Relaxed point defects in Mg2AsSbRb2 (P4mm)

Each is one defect in a periodic cell, named by the atoms that it adds and removes. Nearby atoms may have rearranged, and its site needn't be the most stable one. Unless it was free, the lattice is the bulk crystal's, which may come from another functional.

One As vacancy (As7Mg16Rb16Sb8, charge -3, atomic moments summing to 0.7 μB), relaxed in r2SCAN:
47
Lattice="0 9.4954 -8.358 9.4954 0 -8.358 -9.4954 0 -8.358" pbc="T T T"
Rb -0.01 4.763 -19.889
Rb -4.732 9.489 -19.89
Sb -2.383 7.118 -18.407
Sb 2.371 7.126 -18.389
Mg -2.362 4.718 -16.813
Mg 2.33 4.722 -16.789
Mg -4.782 7.137 -16.81
Mg 4.773 7.164 -16.787
Mg -0.016 7.135 -16.741
Mg -2.365 9.481 -16.736
Mg -0.063 2.207 -16.634
Mg -7.288 9.432 -16.631
As -4.75 4.748 -15.396
As 4.745 4.748 -15.4
As -0.022 4.782 -15.36
As -4.719 9.476 -15.352
Rb 2.369 7.121 -13.966
Rb 2.41 2.42 -13.902
Rb -2.453 2.454 -13.859
Rb -7.049 7.043 -13.86
Rb -2.392 7.104 -13.936
Rb 7.076 7.078 -13.904
Rb 4.749 4.745 -11.61
Rb -0.003 0.001 -11.5
Rb 4.731 0.007 -11.533
Rb -4.748 4.746 -11.458
Rb 0.005 4.728 -11.528
Rb -0.001 9.493 -11.476
Sb 7.086 2.408 -10.181
Sb 2.405 7.083 -10.184
Sb -7.135 2.359 -10.094
Sb 2.379 2.377 -10.051
Sb -2.362 7.135 -10.097
Sb -2.372 2.371 -10.029
Mg 4.776 2.358 -8.452
Mg 2.358 4.777 -8.453
Mg 2.361 0.014 -8.379
Mg -4.775 2.331 -8.428
Mg 0.013 2.361 -8.38
Mg -2.335 4.774 -8.43
Mg 7.284 0.06 -8.273
Mg 0.06 7.288 -8.274
As -0.002 0 -6.972
As 4.713 0.019 -6.997
As 0.017 4.715 -7
Rb -2.376 2.376 -5.606
Rb 2.387 2.392 -5.581

One As vacancy (As7Mg16Rb16Sb8, charge -1), relaxed in r2SCAN:
47
Lattice="0 9.4954 -8.358 9.4954 0 -8.358 -9.4954 0 -8.358" pbc="T T T"
Rb 0.009 4.734 -19.886
Rb -0.002 9.494 -19.915
Rb 4.757 9.482 -19.887
Sb -2.362 7.137 -18.474
Sb 2.372 7.121 -18.392
Mg -2.387 4.75 -16.845
Mg -4.747 7.113 -16.841
Mg -0.023 7.14 -16.758
Mg -2.356 9.474 -16.755
Mg -0.192 2.345 -16.67
Mg 2.317 4.74 -16.747
Mg 4.751 7.176 -16.746
Mg -7.152 9.307 -16.66
As -4.749 4.747 -15.41
As 4.745 4.748 -15.397
As -0.059 4.788 -15.342
As -4.706 9.441 -15.34
Rb 2.347 2.349 -13.98
Rb 2.36 7.131 -13.962
Rb 7.143 7.148 -13.98
Rb -2.389 7.104 -13.892
Rb -2.547 2.549 -13.843
Rb -6.951 6.946 -13.843
Rb 4.748 4.746 -11.666
Rb -4.761 0.013 -11.528
Rb -0.013 4.76 -11.527
Rb -4.748 4.746 -11.334
Sb 7.062 2.431 -10.221
Sb 2.428 7.066 -10.216
Sb 2.359 2.359 -10.116
Sb -2.377 2.374 -10.033
Sb -7.206 2.29 -9.915
Sb -2.295 7.203 -9.913
Mg 4.744 2.383 -8.484
Mg 2.383 4.745 -8.485
Mg 2.353 0.02 -8.398
Mg -4.756 2.319 -8.387
Mg 0.019 2.354 -8.399
Mg -2.322 4.755 -8.388
Mg 7.147 0.19 -8.308
Mg 0.187 7.151 -8.307
As -0.002 0 -6.985
As 4.703 0.055 -6.983
As 0.054 4.707 -6.985
Rb -2.366 2.366 -5.602
Rb 2.386 2.389 -5.533
Rb -0.001 0 -3.139

One interstitial As atom (As9Mg16Rb16Sb8, charge +1), relaxed in r2SCAN:
49
Lattice="0 9.4954 -8.358 9.4954 0 -8.358 -9.4954 0 -8.358" pbc="T T T"
As 0.138 9.482 -23.786
As 2.35 9.489 -22.486
Rb 0.098 9.494 -19.942
Rb 4.624 9.493 -19.937
Rb -0.086 4.739 -19.816
Sb -2.406 7.135 -18.376
Sb 2.359 7.124 -18.348
Mg -7.142 9.493 -16.994
Mg -2.182 9.49 -16.882
Mg 2.358 4.775 -16.764
Mg 2.362 9.492 -16.753
Mg 0.039 2.423 -16.749
Mg -2.386 4.745 -16.731
Mg -4.819 7.074 -16.744
Mg -0.004 7.113 -16.738
Mg 4.728 7.12 -16.738
As -4.732 4.714 -15.342
As -0.042 4.777 -15.338
As 4.761 4.783 -15.346
As -0.026 9.493 -15.309
Rb -2.366 2.369 -13.9
Rb -2.414 7.126 -13.906
Rb 7.135 7.127 -13.902
Rb 2.361 7.177 -13.914
Rb 2.366 3.163 -13.585
Rb -7.131 6.321 -13.577
Rb -4.738 0 -11.526
Rb 4.809 4.754 -11.456
Rb -0.036 9.492 -11.534
Rb -4.687 4.745 -11.439
Rb -0.088 4.744 -11.444
Sb -7.138 2.425 -10.114
Sb 2.362 7.068 -10.114
Sb -2.411 2.355 -10.012
Sb 2.358 2.366 -9.988
Sb 7.124 2.358 -10.023
Sb -2.367 7.135 -10.015
Mg 6.926 0.002 -8.516
Mg -4.824 2.429 -8.386
Mg -0.006 2.377 -8.377
Mg 4.728 2.374 -8.384
Mg -2.387 4.747 -8.37
Mg 2.362 4.718 -8.407
Mg 0.044 7.062 -8.39
As -4.932 0.012 -7.06
As 4.752 0 -6.952
As -0.041 4.713 -6.986
Rb 2.366 2.315 -5.554
Rb -2.418 2.364 -5.55

One interstitial As atom (As9Mg16Rb16Sb8, charge +3), loosely relaxed in r2SCAN:
49
Lattice="0 9.4954 -8.358 9.4954 0 -8.358 -9.4954 0 -8.358" pbc="T T T"
Rb 0.011 4.774 -19.905
Sb -2.316 7.147 -18.41
Sb 2.331 7.29 -18.317
Mg -0.002 2.386 -16.819
Mg -2.39 4.734 -16.81
Mg -4.747 7.136 -16.796
Mg 2.34 4.702 -16.671
Mg -0.068 6.896 -16.685
Mg 4.86 7.147 -16.689
As 0.073 0.014 -15.541
As -4.771 4.755 -15.424
As 4.724 4.776 -15.37
As -0.015 4.692 -15.296
Rb 2.382 2.309 -13.908
Rb -2.426 2.585 -13.918
Rb 7.091 6.952 -13.903
Rb -2.437 7.117 -13.918
Rb -7.119 7.208 -13.927
Rb 2.433 7.005 -13.821
Rb -0.672 0.045 -12.287
Rb 4.773 0.008 -11.59
Rb -4.779 0.02 -11.511
Rb 4.744 4.729 -11.473
Rb -4.766 4.809 -11.542
Rb 0.004 4.754 -11.548
Sb -2.343 2.401 -10.063
Sb 7.098 2.39 -10.095
Sb -7.107 2.454 -10.09
Sb -2.4 7.14 -10.104
Sb 2.401 7.065 -10.094
Sb 2.318 2.208 -9.964
As 0.59 0.003 -9.517
Mg -7.076 0.011 -8.487
Mg -2.476 0.027 -8.486
Mg 7.205 0.015 -8.451
Mg 0.002 7.138 -8.474
Mg -4.755 2.401 -8.428
Mg -2.403 4.795 -8.45
Mg 4.853 2.367 -8.348
Mg -0.084 2.621 -8.342
Mg 2.339 4.807 -8.339
Mg 2.828 0.003 -8.059
As 0.147 0.014 -7.076
As -4.732 0.023 -7.028
As -0.023 4.83 -6.955
As 5.007 0.011 -6.81
Rb -2.443 2.425 -5.556
Rb 2.419 2.514 -5.48
Rb 0.03 0.016 -3.14

One interstitial As atom (As9Mg16Rb16Sb8, charge -1), relaxed in r2SCAN:
49
Lattice="0 9.4954 -8.358 9.4954 0 -8.358 -9.4954 0 -8.358" pbc="T T T"
As 0.849 8.651 -23.243
Rb -0.002 9.494 -19.956
Rb 0.019 4.778 -19.939
Rb 4.713 9.475 -19.942
Sb -2.351 7.143 -18.538
Sb 2.393 7.1 -18.401
Mg -2.389 4.792 -16.89
Mg -4.701 7.107 -16.889
Mg -0.012 7.169 -16.829
Mg -2.324 9.481 -16.829
Mg -0.165 2.558 -16.726
Mg 2.336 4.762 -16.712
Mg 4.732 7.159 -16.711
Mg -6.933 9.329 -16.725
As -4.746 4.747 -15.521
As -0.068 4.917 -15.386
As -4.575 9.427 -15.388
As 4.748 4.747 -15.349
As -0.843 0.842 -14.891
Rb 2.232 2.235 -14.008
Rb 2.336 7.156 -13.972
Rb 7.266 7.262 -14.005
Rb -2.32 7.174 -13.928
Rb -2.816 2.82 -13.672
Rb -6.678 6.672 -13.666
Rb 4.749 4.746 -11.689
Rb -4.713 0.014 -11.585
Rb -0.016 4.718 -11.583
Rb 0.001 9.493 -11.464
Rb -4.748 4.749 -11.226
Sb 2.355 2.349 -10.175
Sb 7.079 2.42 -10.212
Sb 2.42 7.077 -10.212
Sb -2.39 2.391 -10.04
Sb -7.187 2.306 -9.909
Sb -2.305 7.185 -9.904
Mg 2.326 0.01 -8.47
Mg 0.015 2.325 -8.469
Mg 4.706 2.388 -8.531
Mg 2.392 4.703 -8.532
Mg 6.935 0.165 -8.368
Mg -4.731 2.335 -8.354
Mg -2.335 4.73 -8.353
Mg 0.17 6.935 -8.366
As 0 -0.001 -7.04
As 4.577 0.068 -7.028
As 0.068 4.577 -7.028
Rb -2.337 2.336 -5.614
Rb 2.32 2.32 -5.568

One interstitial As atom (As9Mg16Rb16Sb8, charge -3), relaxed in r2SCAN:
49
Lattice="0 9.4954 -8.358 9.4954 0 -8.358 -9.4954 0 -8.358" pbc="T T T"
Rb 0.197 9.357 -20.161
Rb 4.565 9.359 -20.181
Rb -0.226 4.782 -19.744
Sb -2.341 7.189 -18.439
Sb 2.386 7.104 -18.315
Mg -0.159 2.525 -16.802
Mg -2.493 4.847 -16.813
Mg -0.01 7.16 -16.797
Mg 4.77 7.17 -16.778
Mg 2.376 4.797 -16.692
Mg -5.338 7.308 -15.993
As -0.391 0.352 -15.451
As -4.743 4.648 -15.353
As -0.062 4.841 -15.344
As 4.809 4.834 -15.335
As -7.149 8.179 -14.265
Rb -2.396 7.283 -13.98
Rb 7.168 7.286 -13.968
Rb 2.353 2.306 -13.945
Rb -2.465 2.457 -13.884
Rb 2.377 7.182 -13.945
Rb -7.114 5.408 -13.145
Rb 0.054 4.913 -11.495
Rb 4.694 4.915 -11.516
Rb -4.73 0.017 -11.27
Rb -4.511 4.81 -11.35
Sb -2.238 2.484 -10.186
Sb 6.975 2.468 -10.217
Sb 2.376 2.398 -10.129
Sb -2.381 7.205 -10.051
Sb -7.121 2.463 -10.004
Sb 2.372 7.214 -9.995
Mg 2.38 0.008 -8.46
Mg -2.221 0.09 -8.535
Mg 6.973 0.115 -8.515
Mg 0.044 2.377 -8.462
Mg 4.713 2.374 -8.466
Mg -4.605 2.516 -8.446
Mg 2.37 4.771 -8.435
Mg -2.247 4.852 -8.437
Mg -7.101 0.111 -8.143
Mg 0.554 7.325 -7.673
As -4.371 0.308 -7.137
As 0.074 0.026 -7.02
As 4.675 0.037 -6.998
As 0.005 4.638 -6.993
Rb -2.3 2.433 -5.587
Rb 2.369 2.112 -5.543
Rb -0.005 0.024 -2.919

One interstitial As atom (As9Mg16Rb16Sb8, charge +2, atomic moments summing to 0.5 μB), relaxed in r2SCAN:
49
Lattice="0 9.4954 -8.358 9.4954 0 -8.358 -9.4954 0 -8.358" pbc="T T T"
As 0.217 9.49 -23.77
As 2.352 9.491 -22.525
Rb 0.064 9.493 -19.911
Rb 4.656 9.494 -19.909
Rb -0.109 4.751 -19.818
Sb -2.419 7.141 -18.35
Sb 2.362 7.129 -18.358
Mg -7.139 9.493 -17.08
Mg -2.135 9.492 -16.887
Mg 0.06 2.48 -16.783
Mg 2.359 4.788 -16.764
Mg -4.837 7.014 -16.779
Mg 2.362 9.494 -16.755
Mg -2.387 4.745 -16.712
Mg 0.002 7.115 -16.732
Mg 4.72 7.117 -16.727
As -4.741 4.715 -15.333
As -0.033 4.775 -15.331
As 4.752 4.774 -15.333
As 4.739 9.493 -15.304
Rb -2.382 2.376 -13.896
Rb -2.397 7.117 -13.896
Rb 7.119 7.126 -13.898
Rb 2.356 7.19 -13.9
Rb 2.359 3.168 -13.588
Rb -7.129 6.319 -13.586
Rb -4.728 0 -11.55
Rb -0.046 9.491 -11.552
Rb 4.828 4.74 -11.462
Rb -0.105 4.733 -11.44
Rb -4.668 4.757 -11.44
Sb -7.137 2.437 -10.135
Sb 2.362 7.054 -10.134
Sb -2.426 2.356 -9.979
Sb 2.357 2.363 -10
Sb 7.139 2.351 -9.996
Sb -2.347 7.139 -9.985
Mg 6.866 0 -8.525
Mg 0.003 2.378 -8.366
Mg 4.72 2.375 -8.376
Mg -4.845 2.476 -8.415
Mg 2.362 4.703 -8.406
Mg 0.068 7.014 -8.418
Mg -2.386 4.748 -8.344
As -5.007 0.003 -7.045
As -0.031 4.719 -6.973
As -0.016 -0.001 -6.947
Rb 2.368 2.303 -5.544
Rb -2.401 2.367 -5.541

One interstitial Sb atom (As8Mg16Rb16Sb9, charge +1), loosely relaxed in r2SCAN:
49
Lattice="0 9.4954 -8.358 9.4954 0 -8.358 -9.4954 0 -8.358" pbc="T T T"
Rb -0.263 4.77 -19.74
Sb -2.436 7.143 -18.367
Sb 2.361 7.168 -18.345
Mg 0.036 2.528 -16.792
Mg 2.357 4.836 -16.75
Mg -2.254 9.491 -16.849
Mg -2.41 4.781 -16.72
Mg -4.883 7.138 -16.705
Mg -0.023 7.148 -16.741
Mg 4.74 7.151 -16.734
As 0.108 0.134 -15.481
As -4.729 4.748 -15.335
As -0.029 4.814 -15.33
As 4.744 4.813 -15.338
Sb -7.111 8.823 -14.207
Rb -2.368 2.411 -13.906
Rb -2.426 7.171 -13.902
Rb 2.355 7.161 -13.92
Rb 7.139 7.161 -13.904
Rb 2.357 2.774 -13.789
Rb -7.138 5.626 -13.252
Rb -4.715 0.02 -11.537
Rb 0.053 0.027 -11.532
Rb 4.677 0.03 -11.514
Rb -0.036 4.761 -11.467
Rb 4.757 4.761 -11.482
Rb -4.521 4.787 -11.381
Sb -7.141 2.526 -10.175
Sb 2.363 7.116 -10.141
Sb -2.392 2.373 -9.995
Sb 2.362 2.417 -10.001
Sb 7.113 2.37 -10.004
Sb -2.337 7.154 -9.996
Mg -7.137 0.076 -8.746
Mg 6.969 0.005 -8.483
Mg 2.357 0.023 -8.407
Mg -0.002 2.401 -8.375
Mg 4.724 2.402 -8.373
Mg -4.818 2.537 -8.439
Mg -2.364 4.784 -8.36
Mg 2.362 4.782 -8.389
Mg 0.112 7.142 -8.341
As -4.869 0.147 -7.143
As -0.041 0.019 -6.962
As 4.756 0.02 -6.96
As -0.045 4.745 -6.983
Rb 2.361 2.18 -5.586
Rb -2.414 2.401 -5.546
Rb -0.064 0.02 -3.176

One interstitial Sb atom (As8Mg16Rb16Sb9, charge +3), loosely relaxed in r2SCAN:
49
Lattice="0 9.4954 -8.358 9.4954 0 -8.358 -9.4954 0 -8.358" pbc="T T T"
Rb 0.049 4.765 -19.876
Sb -2.312 7.139 -18.409
Sb 2.433 7.189 -18.295
Sb 0.537 9.492 -18.294
Mg 0.013 2.372 -16.778
Mg -2.369 4.746 -16.818
Mg -4.759 7.142 -16.771
Mg -0.018 6.893 -16.689
Mg 4.889 7.131 -16.651
Mg 2.361 4.664 -16.649
Mg 2.805 9.487 -16.445
As 0.097 0.004 -15.474
As -4.762 4.776 -15.424
As 0.004 4.702 -15.287
As 4.73 4.729 -15.346
Rb -2.459 2.827 -13.889
Rb 7.052 6.691 -13.865
Rb -2.417 7.139 -13.913
Rb 2.324 2.247 -13.823
Rb 2.432 6.994 -13.827
Rb -7.167 7.253 -13.842
Rb -1.459 0.02 -12.564
Rb -4.877 0.01 -11.462
Rb 4.787 0 -11.547
Rb 0.039 4.738 -11.512
Rb -4.766 4.81 -11.498
Rb 4.737 4.707 -11.434
Sb -7.107 2.428 -10.069
Sb -2.344 2.394 -10.053
Sb 7.129 2.374 -10.059
Sb -2.368 7.132 -10.063
Sb 2.391 7.078 -10.073
Sb 2.412 2.287 -9.93
Mg -7.081 0.005 -8.452
Mg -2.508 0.015 -8.467
Mg 7.225 0.003 -8.386
Mg -4.767 2.377 -8.393
Mg -2.382 4.765 -8.443
Mg 0.011 7.136 -8.425
Mg 4.886 2.359 -8.314
Mg -0.04 2.605 -8.328
Mg 2.348 4.833 -8.314
As 0.124 0.007 -7.243
As -4.736 0.01 -6.994
As -0.005 4.802 -6.934
As 5.002 0.001 -6.771
Rb -2.432 2.377 -5.536
Rb 2.433 2.506 -5.48
Rb 0.028 0.006 -3.115

One interstitial Sb atom (As8Mg16Rb16Sb9, charge -1), loosely relaxed in r2SCAN:
49
Lattice="0 9.4954 -8.358 9.4954 0 -8.358 -9.4954 0 -8.358" pbc="T T T"
Sb 0.903 8.667 -23.177
Rb 4.669 9.455 -20.007
Rb -0.019 4.772 -19.925
Sb -2.358 7.137 -18.534
Sb 2.391 7.104 -18.386
Mg -2.386 4.781 -16.897
Mg -4.703 7.106 -16.883
Mg -0.015 7.171 -16.83
Mg -6.832 9.363 -16.834
Mg -2.313 9.487 -16.84
Mg -0.168 2.545 -16.705
Mg 2.333 4.773 -16.719
Mg 4.734 7.171 -16.716
As -4.744 4.745 -15.553
As 4.754 4.756 -15.359
As -0.067 4.926 -15.396
As -4.545 9.443 -15.416
As 0.009 9.493 -15.409
As -0.939 0.935 -14.809
Rb 2.266 2.335 -13.993
Rb 2.341 7.158 -13.98
Rb 7.197 7.249 -13.999
Rb -2.325 7.192 -13.939
Rb -2.858 2.936 -13.602
Rb -6.772 6.363 -13.587
Rb 4.774 4.736 -11.69
Rb -4.673 0.022 -11.617
Rb -0.001 4.706 -11.607
Rb -0.039 0.044 -11.495
Rb 0.011 9.489 -11.469
Rb -4.717 4.765 -11.168
Sb 2.443 7.065 -10.26
Sb 2.368 2.349 -10.187
Sb 7.083 2.395 -10.213
Sb -2.381 2.405 -10.037
Sb -7.181 2.337 -9.941
Sb -2.306 7.189 -9.92
Mg 2.41 4.694 -8.561
Mg 2.332 0.01 -8.476
Mg 0.026 2.319 -8.478
Mg 4.714 2.371 -8.537
Mg 6.945 0.168 -8.35
Mg -4.715 2.351 -8.361
Mg -2.326 4.731 -8.352
Mg 0.17 6.869 -8.449
As 4.575 0.063 -7.033
As 0.08 4.554 -7.044
Rb -2.323 2.328 -5.625
Rb 2.316 2.282 -5.58

One interstitial Sb atom (As8Mg16Rb16Sb9, charge -3), loosely relaxed in r2SCAN:
49
Lattice="0 9.4954 -8.358 9.4954 0 -8.358 -9.4954 0 -8.358" pbc="T T T"
Rb 0.112 9.418 -20.065
Rb 4.634 9.409 -20.109
Rb -0.273 4.86 -19.799
Sb -2.407 7.195 -18.408
Sb 2.391 7.107 -18.329
Mg -0.149 2.545 -16.865
Mg -2.487 4.822 -16.833
Mg -0.02 7.156 -16.81
Mg 4.785 7.167 -16.783
Mg 2.375 4.798 -16.731
Mg -5.228 7.293 -16.171
As -0.358 0.374 -15.51
As -4.73 4.629 -15.393
As -0.064 4.838 -15.374
As 4.812 4.828 -15.366
Sb -7.173 8.118 -14.175
Rb 2.358 2.339 -13.968
Rb 2.375 7.168 -13.989
Rb -2.445 7.275 -14.004
Rb 7.227 7.305 -13.983
Rb -2.444 2.457 -13.918
Rb -7.097 5.188 -13.141
Rb 4.691 4.907 -11.554
Rb 0.058 4.896 -11.526
Rb -4.466 4.872 -11.376
Rb -4.73 0.031 -11.335
Sb 6.984 2.476 -10.274
Sb -2.245 2.485 -10.22
Sb 2.379 2.408 -10.143
Sb -7.123 2.481 -10.077
Sb 2.37 7.216 -10.063
Sb -2.298 7.204 -10.005
Mg 2.385 0.003 -8.493
Mg -2.239 0.107 -8.547
Mg 6.985 0.146 -8.538
Mg 0.042 2.371 -8.49
Mg 4.722 2.378 -8.501
Mg -4.62 2.52 -8.496
Mg -2.249 4.821 -8.44
Mg 2.369 4.79 -8.434
Mg -7.134 0.114 -8.233
Mg 0.416 7.3 -7.873
As -4.403 0.319 -7.175
As 0.064 0.013 -7.053
As 4.691 0.031 -7.03
As 0.003 4.613 -7.03
Rb 2.365 2.038 -5.604
Rb -2.307 2.43 -5.624
Rb -0.015 0.046 -2.999

One interstitial Sb atom (As8Mg16Rb16Sb9, charge +2, atomic moments summing to 0.5 μB), loosely relaxed in r2SCAN:
49
Lattice="0 9.4954 -8.358 9.4954 0 -8.358 -9.4954 0 -8.358" pbc="T T T"
Rb -0.278 4.798 -19.743
Sb 2.361 7.174 -18.351
Sb -2.447 7.165 -18.337
Mg 0.049 2.547 -16.823
Mg 2.358 4.841 -16.761
Mg -2.413 4.778 -16.704
Mg -4.875 7.082 -16.739
Mg -0.015 7.15 -16.728
Mg 4.731 7.151 -16.723
As 0.157 0.124 -15.455
As -4.742 4.747 -15.326
As -0.022 4.799 -15.333
As 4.742 4.797 -15.34
Sb -7.112 8.815 -14.278
Rb -2.379 2.414 -13.896
Rb -2.408 7.158 -13.897
Rb 2.355 7.166 -13.9
Rb 7.125 7.152 -13.896
Rb 2.352 2.811 -13.779
Rb -7.137 5.607 -13.206
Rb -4.708 0.024 -11.562
Rb 0.025 0.016 -11.501
Rb 4.701 0.018 -11.485
Rb -0.044 4.765 -11.469
Rb 4.76 4.765 -11.486
Rb -4.498 4.805 -11.379
Sb -7.141 2.548 -10.206
Sb 2.36 7.124 -10.137
Sb -2.395 2.372 -9.979
Sb 2.362 2.402 -10.022
Sb 7.115 2.372 -9.986
Sb -2.325 7.167 -9.966
Mg -7.138 0.113 -8.822
Mg -2.202 0.013 -8.487
Mg 6.919 0.018 -8.485
Mg -4.83 2.556 -8.469
Mg 2.358 0.024 -8.407
Mg 0.009 2.401 -8.372
Mg 4.712 2.401 -8.374
Mg 2.36 4.76 -8.396
Mg 0.104 7.082 -8.37
Mg -2.361 4.775 -8.34
As -4.919 0.138 -7.126
As -0.029 0.02 -6.952
As 4.745 0.021 -6.953
As -0.031 4.744 -6.971
Rb 2.361 2.177 -5.573
Rb -2.401 2.407 -5.543
Rb -0.068 0.021 -3.207

One interstitial Sb atom (As8Mg16Rb16Sb9, charge -2, atomic moments summing to 0.5 μB), loosely relaxed in r2SCAN:
49
Lattice="0 9.4954 -8.358 9.4954 0 -8.358 -9.4954 0 -8.358" pbc="T T T"
Rb 4.513 9.398 -20.168
Rb -0.179 4.851 -19.827
Sb -2.398 7.17 -18.412
Sb 2.409 7.108 -18.314
Mg -0.086 2.549 -16.869
Mg -2.414 4.786 -16.833
Mg 0.007 7.15 -16.767
Mg 2.405 4.783 -16.725
Mg 4.787 7.15 -16.73
Mg -4.807 7.213 -16.656
As -0.451 0.431 -15.489
As -4.697 4.732 -15.416
As -0.038 4.839 -15.372
As 4.814 4.784 -15.339
Sb -7.786 8.39 -14.239
Rb 2.277 2.402 -13.966
Rb 2.381 7.165 -13.961
Rb 7.312 7.328 -13.954
Rb -2.473 2.514 -13.878
Rb -2.371 7.218 -13.936
Rb -7.017 5.495 -13.232
Rb 4.712 4.86 -11.621
Rb -4.706 0.045 -11.467
Rb 0.049 4.839 -11.499
Rb 0.037 0.008 -11.438
Rb -4.522 4.789 -11.294
Sb 7.024 2.454 -10.244
Sb -2.291 2.441 -10.127
Sb 2.395 2.415 -10.11
Sb 2.401 7.195 -10.11
Sb -7.089 2.441 -10.048
Sb -2.298 7.166 -9.99
Mg -2.258 0.07 -8.478
Mg 6.927 0.111 -8.534
Mg 4.74 2.413 -8.49
Mg 2.393 4.808 -8.46
Mg 2.403 0.016 -8.446
Mg -4.643 2.432 -8.425
Mg 0.046 2.379 -8.448
Mg -2.279 4.788 -8.387
Mg -6.948 0.001 -8.281
Mg 0.252 7.251 -8.127
As -4.457 0.147 -7.111
As 0.058 0.013 -7.028
As 4.684 0.054 -7.003
As 0.026 4.629 -7.034
Rb 2.355 2.158 -5.593
Rb -2.311 2.388 -5.608
Rb -0.001 0.046 -3.016

One interstitial Mg atom (As8Mg17Rb16Sb8, charge +2), loosely relaxed in r2SCAN:
49
Lattice="0 9.4954 -8.358 9.4954 0 -8.358 -9.4954 0 -8.358" pbc="T T T"
Rb -0.216 9.33 -20.737
Rb 0.006 4.784 -19.879
Sb -2.246 7.249 -18.371
Sb 2.237 7.293 -18.364
Mg 0.006 2.391 -16.853
Mg -2.358 4.756 -16.789
Mg 2.353 4.751 -16.788
Mg -4.741 7.141 -16.788
Mg 4.761 7.144 -16.789
Mg -0.007 6.96 -16.571
Mg -2.532 9.492 -16.579
As 0.025 0.022 -15.586
As 4.744 4.745 -15.441
As -4.745 4.756 -15.412
As 0.007 4.673 -15.302
As 4.88 9.492 -15.261
Rb 2.394 2.391 -13.933
Rb -2.409 2.47 -13.939
Rb 7.006 7.003 -13.933
Rb -7.043 7.102 -13.936
Rb -2.43 7.074 -13.853
Rb 2.429 7.041 -13.846
Rb -4.714 0.005 -11.522
Rb 4.709 0.019 -11.523
Rb 0.018 4.71 -11.523
Rb 4.727 4.727 -11.465
Rb -4.739 4.762 -11.47
Sb -7.087 2.412 -10.103
Sb 7.092 2.406 -10.089
Sb -2.394 7.104 -10.094
Sb 2.407 7.093 -10.091
Sb -2.207 2.237 -10.012
Sb 2.24 2.237 -9.969
Mg 0.111 0.089 -9.478
Mg -7.104 0.008 -8.498
Mg 7.14 0.005 -8.473
Mg 0.004 7.139 -8.477
Mg -4.745 2.356 -8.433
Mg 4.769 2.363 -8.402
Mg -2.354 4.759 -8.436
Mg 2.36 4.77 -8.403
Mg -0.003 2.602 -8.156
Mg 2.606 0.002 -8.144
As -4.821 0.01 -6.948
As 0.015 0.015 -6.87
As -0.007 4.877 -6.91
Rb -2.455 2.429 -5.49
Rb 2.449 2.457 -5.48
Rb 0.008 0.007 -3.17

One interstitial Mg atom (As8Mg17Rb16Sb8, charge +1, atomic moments summing to 0.4 μB), loosely relaxed in r2SCAN:
49
Lattice="0 9.4954 -8.358 9.4954 0 -8.358 -9.4954 0 -8.358" pbc="T T T"
Rb -0.224 9.33 -20.762
Rb 0.005 4.795 -19.865
Sb -2.298 7.195 -18.359
Sb 2.289 7.238 -18.348
Mg 0.005 2.394 -16.856
Mg -2.38 4.752 -16.781
Mg 2.377 4.754 -16.786
Mg -4.744 7.118 -16.78
Mg 4.759 7.119 -16.787
Mg -0.004 6.976 -16.602
Mg 2.6 9.487 -16.528
As 0.022 0.02 -15.613
As 4.744 4.746 -15.372
As -4.744 4.755 -15.351
As 0.006 4.674 -15.311
As 4.881 9.492 -15.27
Rb 2.397 2.395 -13.936
Rb -2.408 2.46 -13.939
Rb 7.024 7.021 -13.935
Rb -7.052 7.102 -13.936
Rb -2.418 7.084 -13.86
Rb 2.419 7.052 -13.848
Rb -4.705 0.005 -11.507
Rb 4.699 0.016 -11.511
Rb 0.016 4.701 -11.511
Rb 4.73 4.73 -11.471
Rb -4.742 4.762 -11.461
Sb -7.09 2.407 -10.11
Sb 7.097 2.4 -10.092
Sb -2.391 7.108 -10.105
Sb 2.4 7.096 -10.093
Sb -2.263 2.296 -9.999
Sb 2.286 2.284 -9.953
Mg 0.114 0.091 -9.511
Mg -7.101 0.005 -8.502
Mg 7.136 0.007 -8.485
Mg 0.006 7.135 -8.486
Mg -4.74 2.38 -8.431
Mg 4.77 2.385 -8.394
Mg -2.379 4.758 -8.433
Mg 2.381 4.77 -8.395
Mg -2.514 0.002 -8.256
Mg -0.014 2.592 -8.18
As -4.818 0.009 -6.959
As 0.019 0.018 -6.86
As -0.007 4.877 -6.919
Rb -2.444 2.42 -5.491
Rb 2.434 2.443 -5.484
Rb 0.009 0.009 -3.151

As in place of one Rb atom (As9Mg16Rb15Sb8, charge +2), loosely relaxed in r2SCAN:
48
Lattice="0 9.4954 -8.358 9.4954 0 -8.358 -9.4954 0 -8.358" pbc="T T T"
Rb -4.717 9.487 -19.954
Rb 4.717 9.474 -19.953
Rb 0.007 4.777 -19.943
Sb -2.308 7.199 -18.42
Sb 2.346 7.157 -18.422
Mg 0.003 2.359 -16.874
Mg -7.139 9.486 -16.873
Mg 7.14 9.483 -16.876
Mg -2.361 4.705 -16.793
Mg 2.38 4.695 -16.775
Mg 0.016 6.92 -16.783
Mg -4.796 7.122 -16.792
Mg 4.804 7.103 -16.775
Mg 2.6 9.45 -16.742
Mg -2.606 9.477 -16.734
As 0 0.002 -15.555
As -4.758 4.727 -15.476
As 0.007 4.682 -15.363
As 4.762 4.727 -15.389
As -4.832 9.487 -15.341
As 4.828 9.475 -15.346
Rb -2.438 7.043 -13.965
Rb -2.203 2.208 -13.883
Rb 2.202 2.204 -13.862
Rb 2.454 7.028 -13.944
Rb -7.296 7.3 -13.856
Rb 7.3 7.298 -13.838
Rb -4.747 4.746 -11.63
Rb -0.005 4.721 -11.609
Rb 0.002 9.492 -11.556
Rb 4.75 4.74 -11.529
Sb -7.083 2.382 -10.15
Sb -2.387 7.082 -10.155
Sb -2.284 2.297 -10.061
Sb 2.254 2.268 -10.058
Sb 7.086 2.391 -10.147
Sb 2.394 7.084 -10.15
As -0.012 0.142 -9.871
Mg -0.001 7.145 -8.517
Mg 4.796 2.336 -8.413
Mg -4.8 2.351 -8.392
Mg -2.361 4.806 -8.392
Mg 2.347 4.802 -8.411
Mg -0.01 2.634 -8.329
As -0.002 0.026 -7.312
As -0.006 4.852 -6.961
Rb -2.459 2.447 -5.562
Rb 2.446 2.432 -5.585
